Relaxed structures from a DFT study of interstitial Ni at the C core of the basal 30° Shockley partial in SiC (P63mc)

They can include metastable forms and reference structures, such as a clean host or a free molecule. Learned potentials proposed many of the starting structures, and made any amorphous part.

The defect in the dipole's cell (C448NiSi448, charge -1, net moment 1 μB), relaxed in r2SCAN:
897
Lattice="19.1785 -20.1684 -0.681 18.2296 20.1684 0.7312 0 0 12.3107" pbc="T T T"
Si 20.822 -2.2 0.132
C 15.412 -0.333 0.082
C 17.263 -17.957 0.192
Si 20.829 -17.333 0.196
C 20.901 -5.354 0.242
Si 19.108 -4.729 0.228
C 19.059 -2.835 0.156
C 24.436 -2.8 0.185
Si 15.491 -2.221 0.189
Si 26.21 -2.137 0.197
Si 11.93 0.193 0.19
C 15.548 -15.434 0.286
C 20.881 -15.441 0.25
Si 19.109 -14.809 0.26
C 19.138 -12.913 0.291
C 24.495 -12.921 0.316
Si 15.583 -12.286 0.324
Si 20.923 -12.289 0.292
C 15.592 -10.403 0.323
C 20.932 -10.398 0.303
Si 17.368 -9.771 0.302
Si 22.714 -9.763 0.324
C 17.363 -7.879 0.283
C 22.708 -7.861 0.318
Si 15.582 -7.259 0.298
Si 20.92 -7.244 0.284
C 15.565 -5.376 0.27
Si 13.781 -4.752 0.309
Si 24.475 -4.697 0.278
C 13.744 -2.867 0.27
C 13.804 -12.903 0.364
C 10.257 -10.388 0.426
C 26.287 -10.402 0.385
Si 12.036 -9.768 0.374
C 12.033 -7.888 0.355
Si 10.255 -7.269 0.414
Si 26.286 -7.213 0.392
C 10.254 -5.397 0.421
C 26.282 -5.3 0.359
Si 10.243 -2.264 0.426
Si 28.07 -9.77 0.452
C 28.067 -7.856 0.477
Si 8.482 -4.768 0.502
Si 29.895 -4.7 0.543
C 10.27 -0.45 0.455
C 31.672 -5.351 0.597
C 8.482 -2.898 0.557
C 29.939 -2.802 0.603
Si 5 -2.219 0.65
C 3.216 -2.844 0.665
Si 31.751 -2.192 0.69
C 5.07 -0.325 0.745
Si 8.655 0.269 0.717
C 31.876 -0.297 0.837
Si 3.323 0.311 0.774
Si 35.415 0.321 0.838
Si 30.14 0.345 0.91
C 3.416 2.203 0.875
C 8.79 2.166 1.044
C 30.2 2.243 1.025
Si 7.019 2.804 0.956
Si 33.735 2.846 0.962
C 7.072 4.701 1.001
Si 5.292 5.344 0.968
Si 7.108 7.861 1.043
Si 28.48 2.974 1.142
Si 10.701 5.298 1.132
Si 32.015 5.376 1.069
C 10.691 7.213 1.127
C 28.49 4.829 1.163
Si 26.71 5.423 1.24
C 26.708 7.3 1.231
Si 12.474 7.851 1.206
Si 28.487 7.909 1.172
C 12.465 9.753 1.216
Si 24.927 10.405 1.227
C 24.929 12.284 1.222
Si 12.472 12.921 1.248
C 25.002 2.253 1.315
C 12.499 4.674 1.258
C 23.185 4.754 1.321
Si 16.079 5.346 1.326
Si 21.406 5.374 1.342
C 16.054 7.245 1.283
C 21.386 7.266 1.309
Si 17.829 7.875 1.304
Si 23.155 7.899 1.284
C 17.818 9.765 1.292
C 23.15 9.778 1.265
Si 14.248 10.388 1.261
Si 19.597 10.399 1.292
C 14.252 12.29 1.282
C 19.602 12.292 1.3
Si 17.827 12.914 1.308
Si 23.16 12.913 1.269
C 17.85 14.804 1.339
C 23.174 14.794 1.3
Si 16.079 15.437 1.339
Si 21.411 15.433 1.337
Si 25.077 0.353 1.436
C 14.355 2.182 1.427
C 19.715 2.216 1.427
Si 12.523 2.765 1.359
Si 17.924 2.835 1.425
Si 23.227 2.866 1.371
C 17.87 4.726 1.357
C 16.127 17.333 1.4
Si 17.918 17.963 1.417
C 23.349 -0.297 1.525
Si 19.816 0.32 1.533
C 17.993 19.859 1.496
C 18.073 -0.323 1.573
Si 14.519 0.287 1.623
C 19.922 -17.959 1.721
Si 18.161 -17.329 1.739
C 16.403 -2.849 1.728
C 21.736 -2.823 1.693
Si 18.156 -2.211 1.683
Si 23.505 -2.182 1.688
C 18.21 -15.439 1.794
Si 16.443 -14.804 1.824
Si 21.785 -14.813 1.8
C 21.814 -12.914 1.83
Si 18.25 -12.289 1.834
C 18.26 -10.402 1.839
Si 20.039 -9.768 1.838
C 14.699 -7.885 1.846
C 20.033 -7.872 1.824
Si 18.249 -7.253 1.816
C 18.23 -5.366 1.779
C 23.585 -5.335 1.819
Si 16.444 -4.741 1.79
Si 21.785 -4.718 1.774
C 27.208 -2.721 1.816
Si 12.857 -2.258 1.826
C 12.795 -0.381 1.757
C 16.468 -12.912 1.854
Si 12.923 -12.273 1.913
Si 23.603 -12.293 1.853
C 12.928 -10.397 1.905
C 23.608 -10.395 1.87
Si 14.703 -9.772 1.866
Si 25.393 -9.76 1.915
C 25.389 -7.848 1.921
Si 12.918 -7.268 1.883
Si 23.599 -7.231 1.861
C 12.907 -5.392 1.868
Si 27.192 -4.655 1.904
Si 9.365 -9.768 1.973
C 9.363 -7.894 1.958
Si 7.59 -7.27 2.021
Si 28.966 -7.225 2.034
C 7.596 -5.399 2.047
Si 11.128 -4.767 1.953
C 11.102 -2.879 1.98
C 28.976 -5.319 2.051
Si 5.837 -4.746 2.107
Si 7.647 -2.241 2.129
Si 29.051 -2.16 2.144
Si 32.58 -4.723 2.16
C 5.863 -2.857 2.17
C 32.629 -2.826 2.227
Si 2.345 -2.208 2.215
C 7.735 -0.35 2.249
Si 34.427 -2.201 2.266
C 2.411 -0.313 2.292
Si 0.66 0.318 2.315
Si 5.983 0.293 2.3
Si 27.637 0.552 2.347
C 34.514 -0.306 2.365
Si 32.758 0.33 2.402
Si 4.326 2.824 2.437
C 29.274 -0.293 2.455
C 6.094 2.184 2.458
C 32.841 2.22 2.496
C 4.382 4.719 2.491
Si 9.768 2.73 2.633
Si 31.09 2.862 2.566
C 9.79 4.652 2.634
C 31.123 4.751 2.614
Si 7.996 5.31 2.563
C 8.006 7.224 2.587
C 27.621 2.37 2.705
Si 29.369 5.421 2.694
C 29.376 7.297 2.703
Si 9.792 7.848 2.655
C 9.787 9.755 2.681
Si 11.569 10.391 2.746
Si 25.853 2.92 2.824
C 25.828 4.792 2.797
Si 13.397 5.322 2.797
Si 24.055 5.399 2.844
C 13.376 7.228 2.76
C 18.723 7.255 2.849
C 24.044 7.283 2.82
Si 15.155 7.863 2.81
Si 20.495 7.885 2.845
Si 25.818 7.907 2.777
C 15.144 9.758 2.806
C 20.486 9.771 2.829
C 25.816 9.78 2.758
Si 16.925 10.393 2.829
Si 22.263 10.405 2.809
C 11.569 12.3 2.772
C 16.931 12.29 2.842
C 22.267 12.292 2.811
Si 15.152 12.914 2.83
Si 20.495 12.916 2.839
C 11.604 2.123 2.893
C 22.363 2.23 2.929
Si 15.248 2.821 2.95
C 15.196 4.713 2.867
C 20.531 4.737 2.892
Si 18.748 5.361 2.889
C 15.176 14.807 2.862
C 20.514 14.802 2.87
Si 18.748 15.436 2.888
C 18.79 17.33 2.945
C 26.058 -0.247 2.99
Si 22.454 0.336 3.045
C 17.052 2.206 2.976
Si 20.583 2.848 2.951
C 15.454 -0.339 3.15
C 20.712 -0.312 3.091
Si 17.18 0.309 3.098
C 19.061 -2.836 3.236
Si 20.822 -2.199 3.212
C 17.262 -17.956 3.269
Si 20.825 -17.332 3.274
C 20.879 -15.44 3.328
Si 19.108 -14.808 3.338
C 15.574 -5.383 3.346
C 20.901 -5.355 3.321
Si 19.109 -4.73 3.307
C 13.771 -2.884 3.343
C 24.452 -2.787 3.261
Si 15.512 -2.228 3.263
Si 26.238 -2.117 3.28
Si 11.794 0.233 3.277
C 15.549 -15.434 3.362
C 13.804 -12.903 3.441
C 19.137 -12.913 3.369
C 24.497 -12.923 3.393
Si 15.583 -12.288 3.401
Si 20.922 -12.289 3.37
C 15.593 -10.405 3.399
C 20.931 -10.398 3.381
Si 17.37 -9.773 3.379
Si 22.713 -9.764 3.402
C 12.034 -7.896 3.433
C 17.367 -7.882 3.36
C 22.707 -7.863 3.396
Si 15.587 -7.264 3.375
Si 20.92 -7.245 3.362
C 26.284 -5.3 3.435
Si 13.793 -4.768 3.386
Si 24.481 -4.69 3.355
C 10.256 -10.389 3.504
C 26.287 -10.403 3.463
Si 12.037 -9.774 3.451
Si 28.07 -9.769 3.529
Si 10.252 -7.288 3.486
Si 26.286 -7.212 3.469
C 10.248 -5.425 3.494
C 28.067 -7.856 3.554
Si 8.478 -4.787 3.584
Si 29.893 -4.701 3.626
C 8.474 -2.915 3.646
Si 10.239 -2.324 3.594
C 31.671 -5.351 3.675
C 3.209 -2.845 3.74
C 29.935 -2.804 3.694
Si 4.989 -2.219 3.724
Si 31.746 -2.188 3.774
C 5.047 -0.325 3.808
Si 3.307 0.312 3.842
C 31.857 -0.293 3.933
Si 8.58 0.255 3.852
Si 35.415 0.321 3.914
Si 30.101 0.353 4.005
C 3.409 2.204 3.953
Si 7.027 2.798 4.029
Si 33.735 2.847 4.038
Si 5.295 5.342 4.045
C 8.806 2.136 4.098
C 30.203 2.241 4.109
C 7.077 4.695 4.079
Si 32.016 5.376 4.146
Si 7.11 7.859 4.12
C 10.216 -0.513 4.152
Si 28.474 2.93 4.229
C 28.485 4.804 4.244
Si 10.7 5.294 4.201
C 10.692 7.212 4.203
Si 28.486 7.909 4.25
C 12.505 4.684 4.327
Si 26.712 5.417 4.318
C 26.709 7.296 4.309
Si 12.474 7.851 4.282
C 12.465 9.753 4.293
C 23.15 9.777 4.343
Si 14.249 10.388 4.339
Si 24.927 10.403 4.304
C 24.928 12.283 4.299
Si 12.472 12.921 4.326
Si 23.158 12.911 4.345
C 25.002 2.262 4.389
Si 12.539 2.784 4.418
Si 23.228 2.867 4.446
C 17.87 4.726 4.435
C 23.184 4.755 4.399
Si 16.08 5.347 4.404
Si 21.406 5.374 4.419
C 16.055 7.245 4.36
C 21.385 7.266 4.386
Si 17.829 7.875 4.381
Si 23.154 7.899 4.361
C 17.818 9.765 4.37
Si 19.597 10.399 4.37
C 14.253 12.29 4.359
C 19.602 12.292 4.377
Si 17.827 12.914 4.386
C 17.85 14.804 4.417
C 23.171 14.792 4.375
Si 16.079 15.437 4.416
Si 21.407 15.432 4.413
Si 25.117 0.371 4.498
C 14.367 2.187 4.491
C 19.716 2.216 4.506
Si 17.926 2.836 4.504
C 16.127 17.332 4.477
Si 17.916 17.963 4.494
C 23.37 -0.288 4.587
Si 19.816 0.32 4.615
C 17.991 19.859 4.572
C 12.857 -0.373 4.739
C 18.073 -0.322 4.657
Si 14.55 0.29 4.658
C 19.919 -17.959 4.799
Si 18.158 -17.329 4.817
C 16.406 -2.85 4.81
C 21.74 -2.821 4.769
Si 18.159 -2.211 4.764
Si 23.51 -2.174 4.761
C 18.209 -15.439 4.872
Si 16.442 -14.805 4.902
Si 21.785 -14.812 4.877
C 16.468 -12.912 4.933
C 21.814 -12.913 4.907
Si 18.249 -12.29 4.913
Si 23.604 -12.295 4.93
C 18.259 -10.402 4.918
C 23.609 -10.396 4.948
Si 14.708 -9.778 4.944
Si 20.038 -9.768 4.917
C 14.709 -7.897 4.924
C 20.033 -7.873 4.903
Si 18.25 -7.254 4.894
Si 23.599 -7.231 4.937
C 12.932 -5.427 4.943
C 18.232 -5.367 4.858
C 23.586 -5.335 4.894
Si 16.446 -4.742 4.87
Si 21.788 -4.717 4.851
C 27.199 -2.731 4.897
Si 12.883 -2.268 4.878
Si 12.923 -12.273 4.991
C 12.929 -10.398 4.983
Si 25.394 -9.761 4.992
C 9.363 -7.896 5.04
C 25.389 -7.848 4.998
Si 12.931 -7.29 4.96
Si 11.157 -4.841 5.016
Si 27.19 -4.659 4.982
C 11.174 -3.014 5.018
Si 9.364 -9.771 5.053
Si 7.588 -7.275 5.101
Si 28.965 -7.227 5.112
C 7.589 -5.404 5.125
C 28.974 -5.322 5.13
Si 5.828 -4.754 5.184
Si 32.582 -4.724 5.237
C 5.838 -2.869 5.244
Si 7.604 -2.248 5.201
Si 29.022 -2.148 5.223
C 32.634 -2.829 5.303
Si 2.341 -2.209 5.293
Si 34.43 -2.202 5.343
C 7.607 -0.358 5.308
C 2.405 -0.314 5.368
C 34.522 -0.306 5.44
Si 0.656 0.318 5.393
Si 5.917 0.298 5.374
C 29.161 -0.262 5.516
Si 32.77 0.331 5.471
C 6.089 2.186 5.53
Si 4.324 2.829 5.513
C 32.844 2.221 5.573
Si 31.094 2.865 5.64
C 4.382 4.72 5.568
Si 8.002 5.305 5.639
Si 9.797 2.727 5.69
C 9.797 4.649 5.705
C 31.124 4.752 5.691
C 8.008 7.221 5.664
Si 9.793 7.847 5.732
C 27.592 2.374 5.778
Si 29.37 5.423 5.763
C 13.377 7.231 5.836
C 29.376 7.298 5.777
C 9.787 9.755 5.758
C 25.815 9.779 5.836
Si 11.569 10.391 5.823
C 11.569 12.299 5.85
C 10.248 -0.522 5.909
C 11.644 2.151 5.95
Si 25.839 2.93 5.899
C 15.196 4.713 5.944
C 25.822 4.799 5.877
Si 13.398 5.327 5.874
Si 24.052 5.402 5.922
C 18.723 7.255 5.927
C 24.042 7.285 5.898
Si 15.155 7.864 5.887
Si 20.495 7.885 5.923
Si 25.817 7.906 5.854
C 15.144 9.758 5.884
C 20.486 9.771 5.907
Si 16.926 10.393 5.906
Si 22.263 10.404 5.887
C 16.931 12.29 5.92
C 22.267 12.291 5.888
Si 15.153 12.914 5.908
Si 20.495 12.915 5.916
C 15.177 14.806 5.94
C 20.513 14.801 5.947
C 25.951 -0.284 6.047
C 22.367 2.23 6.007
Si 15.246 2.821 6.024
Si 20.585 2.848 6.029
C 20.532 4.737 5.97
Si 18.749 5.361 5.967
Si 18.746 15.435 5.965
C 18.787 17.329 6.023
Si 22.466 0.336 6.115
Si 27.591 0.556 6.142
C 17.049 2.206 6.053
C 15.432 -0.334 6.226
C 20.721 -0.311 6.168
Si 11.884 0.255 6.188
Si 17.168 0.309 6.178
C 17.262 -17.957 6.348
C 19.063 -2.835 6.315
C 24.436 -2.8 6.34
Si 15.507 -2.223 6.341
Si 20.825 -2.199 6.29
Si 20.823 -17.331 6.351
C 15.548 -15.434 6.441
C 20.879 -15.44 6.405
Si 19.108 -14.808 6.416
C 19.137 -12.913 6.447
Si 20.923 -12.29 6.448
C 17.366 -7.882 6.439
Si 20.921 -7.245 6.44
C 15.572 -5.381 6.425
C 20.902 -5.354 6.398
Si 19.11 -4.73 6.385
Si 24.475 -4.697 6.434
C 13.765 -2.875 6.418
Si 26.21 -2.137 6.352
C 13.804 -12.903 6.52
C 24.5 -12.928 6.47
Si 15.583 -12.288 6.48
C 15.593 -10.406 6.48
C 20.932 -10.398 6.459
C 26.287 -10.404 6.54
Si 12.037 -9.774 6.531
Si 17.369 -9.773 6.458
Si 22.714 -9.763 6.48
C 12.034 -7.897 6.511
C 22.708 -7.862 6.473
Si 15.586 -7.263 6.453
Si 26.286 -7.213 6.548
C 26.282 -5.3 6.514
Si 13.79 -4.762 6.462
Si 10.262 -2.326 6.496
C 10.256 -10.39 6.583
Si 28.071 -9.77 6.607
C 28.067 -7.856 6.633
Si 10.252 -7.288 6.57
C 10.25 -5.425 6.571
Si 8.482 -4.783 6.652
Si 29.895 -4.7 6.699
C 8.487 -2.908 6.692
C 31.672 -5.351 6.752
C 3.205 -2.847 6.819
C 29.939 -2.802 6.759
Si 4.982 -2.222 6.802
Si 31.752 -2.192 6.845
Si 8.662 0.228 6.772
C 5.022 -0.329 6.887
Si 3.294 0.313 6.924
C 31.877 -0.297 6.992
Si 35.413 0.321 6.994
C 3.407 2.204 7.029
Si 30.141 0.345 7.066
C 8.842 2.106 7.145
Si 7.044 2.778 7.097
Si 33.735 2.846 7.117
Si 5.301 5.335 7.122
C 30.201 2.243 7.181
C 7.087 4.681 7.154
Si 32.014 5.376 7.225
Si 7.111 7.857 7.197
Si 28.48 2.973 7.297
C 28.49 4.829 7.318
Si 10.701 5.295 7.276
C 10.691 7.213 7.279
Si 28.487 7.907 7.328
C 12.506 4.694 7.404
Si 26.71 5.423 7.396
C 16.054 7.245 7.438
C 26.708 7.299 7.387
Si 12.474 7.851 7.36
Si 23.154 7.899 7.439
C 12.465 9.753 7.371
C 17.818 9.765 7.448
C 23.15 9.777 7.421
Si 14.249 10.388 7.417
Si 19.597 10.399 7.448
Si 24.927 10.402 7.383
C 14.253 12.29 7.437
C 24.928 12.282 7.379
Si 12.472 12.921 7.404
Si 23.158 12.909 7.424
C 25.002 2.253 7.471
Si 12.542 2.797 7.491
Si 23.227 2.866 7.527
C 17.869 4.726 7.513
C 23.184 4.754 7.477
Si 16.078 5.347 7.482
Si 21.406 5.374 7.498
C 21.385 7.265 7.465
Si 17.828 7.875 7.459
C 19.602 12.292 7.455
Si 17.827 12.914 7.464
C 17.849 14.804 7.495
C 23.169 14.789 7.454
Si 16.079 15.437 7.494
Si 21.406 15.43 7.491
Si 25.078 0.353 7.593
C 14.361 2.191 7.567
C 19.714 2.216 7.583
Si 17.924 2.835 7.581
C 16.126 17.333 7.556
Si 17.916 17.963 7.573
C 18.07 -0.322 7.731
C 23.35 -0.297 7.683
Si 14.496 0.294 7.729
Si 19.815 0.32 7.691
C 17.99 19.859 7.653
Si 18.156 -2.21 7.841
Si 23.505 -2.182 7.845
C 12.754 -0.358 7.784
C 19.921 -17.959 7.877
Si 18.16 -17.328 7.895
C 18.21 -15.439 7.95
C 18.23 -5.366 7.935
Si 16.444 -4.739 7.947
Si 21.786 -4.718 7.931
C 16.402 -2.847 7.887
C 21.737 -2.823 7.851
Si 12.847 -2.243 7.942
Si 16.443 -14.804 7.98
Si 21.787 -14.814 7.954
C 16.468 -12.912 8.011
C 21.815 -12.915 7.985
Si 18.249 -12.289 7.991
Si 23.605 -12.296 8.007
C 18.259 -10.402 7.996
C 23.609 -10.397 8.025
Si 14.704 -9.772 8.022
Si 20.038 -9.768 7.994
C 14.7 -7.886 8.001
C 20.032 -7.872 7.98
Si 12.919 -7.27 8.037
Si 18.249 -7.253 7.972
Si 23.599 -7.231 8.017
C 12.908 -5.394 8.017
C 23.585 -5.335 7.975
C 27.208 -2.722 7.972
Si 12.922 -12.273 8.07
C 12.928 -10.397 8.063
Si 9.365 -9.768 8.132
Si 25.393 -9.761 8.069
C 9.363 -7.894 8.12
C 25.389 -7.848 8.076
Si 11.13 -4.771 8.084
Si 27.192 -4.655 8.059
C 11.106 -2.888 8.068
Si 7.59 -7.27 8.178
Si 28.966 -7.226 8.189
C 7.595 -5.398 8.2
C 28.976 -5.319 8.206
Si 5.832 -4.752 8.259
Si 32.58 -4.723 8.315
C 5.853 -2.866 8.314
Si 7.634 -2.259 8.262
Si 29.052 -2.16 8.299
C 7.68 -0.377 8.299
C 32.629 -2.826 8.383
Si 2.343 -2.209 8.373
Si 34.428 -2.202 8.422
Si 5.955 0.286 8.413
C 2.407 -0.314 8.452
C 34.514 -0.306 8.522
Si 0.658 0.318 8.474
Si 27.637 0.552 8.503
C 29.274 -0.293 8.61
Si 32.758 0.33 8.558
C 6.098 2.175 8.597
Si 4.33 2.822 8.585
C 4.385 4.716 8.644
C 32.841 2.22 8.652
Si 31.09 2.862 8.722
Si 8.001 5.303 8.716
C 8.007 7.22 8.742
Si 9.79 2.721 8.755
C 9.794 4.648 8.779
C 31.123 4.751 8.77
Si 29.369 5.421 8.85
Si 9.792 7.846 8.808
C 9.787 9.754 8.835
C 27.621 2.37 8.86
C 13.376 7.232 8.915
C 29.375 7.297 8.859
Si 25.818 7.907 8.932
C 25.816 9.78 8.914
Si 11.569 10.39 8.901
C 11.569 12.299 8.927
C 11.642 2.166 9.024
Si 25.854 2.92 8.98
C 15.194 4.712 9.022
C 20.53 4.737 9.048
C 25.828 4.793 8.953
Si 13.396 5.328 8.953
Si 18.747 5.36 9.045
Si 24.055 5.399 9
C 18.722 7.255 9.005
C 24.044 7.284 8.976
Si 15.155 7.864 8.966
Si 20.494 7.885 9.001
C 15.144 9.758 8.962
C 20.486 9.77 8.985
Si 16.925 10.393 8.984
Si 22.262 10.404 8.965
C 16.931 12.29 8.998
C 22.267 12.291 8.967
Si 15.152 12.914 8.986
Si 20.495 12.915 8.995
C 15.176 14.807 9.018
C 20.514 14.8 9.026
Si 18.747 15.435 9.044
C 26.058 -0.247 9.146
C 17.046 2.205 9.13
C 22.362 2.23 9.085
Si 15.243 2.818 9.103
Si 20.581 2.848 9.107
C 18.788 17.329 9.102
C 20.708 -0.312 9.248
Si 17.154 0.309 9.247
Si 22.452 0.335 9.202
C 15.411 -0.333 9.288
Si 11.828 0.255 9.297
C 17.263 -17.957 9.425
Si 20.83 -17.334 9.428
C 19.057 -2.835 9.394
C 24.452 -2.788 9.417
Si 15.491 -2.221 9.413
Si 20.819 -2.199 9.368
Si 26.239 -2.118 9.436
C 15.549 -15.434 9.518
C 20.882 -15.442 9.483
Si 19.109 -14.809 9.493
C 19.138 -12.913 9.524
C 24.497 -12.925 9.548
Si 20.923 -12.29 9.525
C 20.931 -10.398 9.536
Si 17.368 -9.771 9.535
C 17.363 -7.879 9.516
Si 15.582 -7.258 9.531
Si 20.919 -7.244 9.518
C 15.565 -5.376 9.501
C 20.9 -5.354 9.476
Si 13.781 -4.752 9.536
Si 19.107 -4.729 9.463
Si 24.482 -4.69 9.511
C 13.744 -2.867 9.483
C 10.205 -0.462 9.545
C 13.805 -12.903 9.597
Si 15.583 -12.286 9.557
C 15.592 -10.403 9.557
C 26.287 -10.403 9.618
Si 12.036 -9.768 9.608
Si 22.713 -9.764 9.557
C 12.033 -7.888 9.588
C 22.707 -7.863 9.551
Si 10.255 -7.27 9.643
Si 26.286 -7.213 9.624
C 10.252 -5.399 9.645
C 26.284 -5.3 9.59
C 10.257 -10.386 9.661
Si 28.071 -9.77 9.684
C 28.067 -7.856 9.71
Si 8.48 -4.769 9.734
Si 10.238 -2.269 9.652
C 31.671 -5.352 9.83
Si 29.893 -4.701 9.781
C 8.476 -2.9 9.784
C 29.935 -2.804 9.849
C 3.215 -2.845 9.895
Si 4.999 -2.222 9.878
Si 31.746 -2.188 9.93
Si 8.556 0.206 9.863
C 5.067 -0.327 9.957
Si 3.32 0.31 9.998
C 31.857 -0.293 10.089
Si 35.417 0.321 10.072
C 3.417 2.202 10.105
Si 30.101 0.353 10.161
C 8.798 2.128 10.2
Si 7.028 2.785 10.175
Si 33.735 2.847 10.194
C 7.079 4.689 10.231
Si 5.297 5.338 10.199
C 30.203 2.241 10.265
Si 10.7 5.295 10.349
Si 32.016 5.376 10.302
Si 7.109 7.86 10.273
Si 28.474 2.93 10.384
C 28.485 4.804 10.4
C 10.69 7.212 10.356
Si 12.473 7.849 10.439
Si 28.487 7.911 10.406
C 12.465 9.752 10.449
C 25.001 2.262 10.545
C 12.504 4.692 10.486
Si 26.712 5.418 10.474
C 16.053 7.244 10.517
C 21.385 7.266 10.542
C 26.709 7.297 10.465
Si 17.828 7.874 10.537
Si 23.155 7.899 10.517
C 17.818 9.764 10.525
C 23.15 9.778 10.498
Si 14.248 10.388 10.495
Si 19.597 10.399 10.526
Si 24.928 10.405 10.46
C 14.252 12.29 10.515
C 19.602 12.292 10.533
C 24.93 12.285 10.456
Si 12.472 12.921 10.481
Si 17.827 12.914 10.542
Si 23.159 12.912 10.502
C 23.173 14.792 10.531
C 14.364 2.187 10.649
Si 12.544 2.794 10.573
Si 23.227 2.867 10.601
C 17.867 4.725 10.591
C 23.184 4.755 10.554
Si 16.076 5.345 10.561
Si 21.406 5.374 10.574
C 17.85 14.804 10.573
Si 16.08 15.437 10.572
Si 21.41 15.432 10.569
C 16.128 17.332 10.633
C 23.369 -0.289 10.742
Si 25.117 0.37 10.653
C 19.711 2.215 10.661
Si 17.92 2.834 10.66
Si 17.918 17.963 10.651
C 17.994 19.858 10.732
C 18.054 -0.321 10.809
Si 14.514 0.285 10.82
Si 19.805 0.319 10.768
C 21.74 -2.821 10.924
Si 18.147 -2.21 10.918
Si 23.51 -2.174 10.916
C 12.815 -0.377 10.906
C 19.925 -17.96 10.954
Si 18.162 -17.33 10.973
C 18.211 -15.439 11.027
Si 21.786 -14.813 11.032
Si 18.247 -7.252 11.049
C 18.226 -5.364 11.013
C 23.586 -5.335 11.049
Si 16.438 -4.737 11.024
Si 21.787 -4.717 11.007
C 16.389 -2.844 10.963
Si 12.856 -2.246 11.031
Si 16.443 -14.805 11.058
C 16.468 -12.912 11.088
C 21.814 -12.914 11.062
Si 12.923 -12.271 11.146
Si 18.25 -12.289 11.068
Si 23.603 -12.293 11.085
C 12.928 -10.394 11.139
C 18.259 -10.401 11.073
C 23.609 -10.395 11.102
Si 14.704 -9.77 11.1
Si 20.038 -9.768 11.072
Si 25.393 -9.76 11.147
C 14.7 -7.885 11.079
C 20.031 -7.872 11.058
Si 12.921 -7.267 11.115
Si 23.599 -7.231 11.092
C 12.913 -5.394 11.097
Si 27.19 -4.659 11.137
C 27.199 -2.732 11.053
Ni 10.338 0.802 11.132
Si 9.367 -9.763 11.208
C 9.367 -7.884 11.195
C 25.389 -7.847 11.153
Si 11.136 -4.772 11.172
C 11.12 -2.913 11.174
Si 7.591 -7.266 11.256
Si 28.965 -7.227 11.267
C 7.596 -5.395 11.28
C 28.974 -5.323 11.285
Si 5.834 -4.748 11.339
Si 32.582 -4.724 11.392
C 5.852 -2.865 11.399
Si 2.351 -2.208 11.45
Si 7.628 -2.24 11.359
Si 29.022 -2.148 11.378
C 32.634 -2.829 11.459
Si 34.43 -2.202 11.498
C 7.671 -0.36 11.453
C 2.424 -0.313 11.528
Si 5.962 0.291 11.523
C 34.522 -0.307 11.596
Si 0.667 0.317 11.55
Si 32.77 0.331 11.627
C 29.161 -0.262 11.671
C 6.098 2.185 11.685
C 32.845 2.221 11.729
Si 4.331 2.825 11.666
C 4.383 4.719 11.722
Si 31.094 2.865 11.796
C 31.124 4.752 11.847
Si 7.987 5.317 11.794
C 8.003 7.227 11.819
C 27.592 2.374 11.933
Si 9.739 2.789 11.903
C 9.788 4.676 11.863
Si 29.37 5.424 11.919
C 29.377 7.299 11.933
Si 9.792 7.846 11.887
C 9.787 9.754 11.913
C 25.823 4.8 12.032
Si 13.393 5.321 12.036
C 13.375 7.228 11.996
Si 15.154 7.862 12.044
Si 25.818 7.909 12.009
C 15.144 9.757 12.04
C 25.817 9.783 11.991
Si 11.569 10.39 11.979
Si 22.263 10.405 12.043
C 11.569 12.299 12.005
C 22.268 12.292 12.045
C 11.646 2.152 12.118
Si 25.839 2.931 12.054
C 15.192 4.71 12.103
C 20.532 4.736 12.125
Si 18.748 5.36 12.122
Si 24.052 5.403 12.077
C 18.723 7.255 12.082
C 24.043 7.286 12.053
Si 20.495 7.885 12.079
C 20.487 9.771 12.062
Si 16.925 10.393 12.062
C 16.931 12.29 12.075
Si 15.152 12.913 12.064
Si 20.496 12.916 12.072
C 15.177 14.806 12.095
C 20.516 14.802 12.104
Si 18.749 15.436 12.121
C 25.951 -0.285 12.202
C 17.044 2.205 12.212
C 22.366 2.23 12.162
Si 15.238 2.815 12.186
Si 20.583 2.847 12.184
C 18.793 17.33 12.179
C 20.717 -0.312 12.319
Si 17.155 0.309 12.336
Si 22.463 0.336 12.268
Si 27.591 0.556 12.297
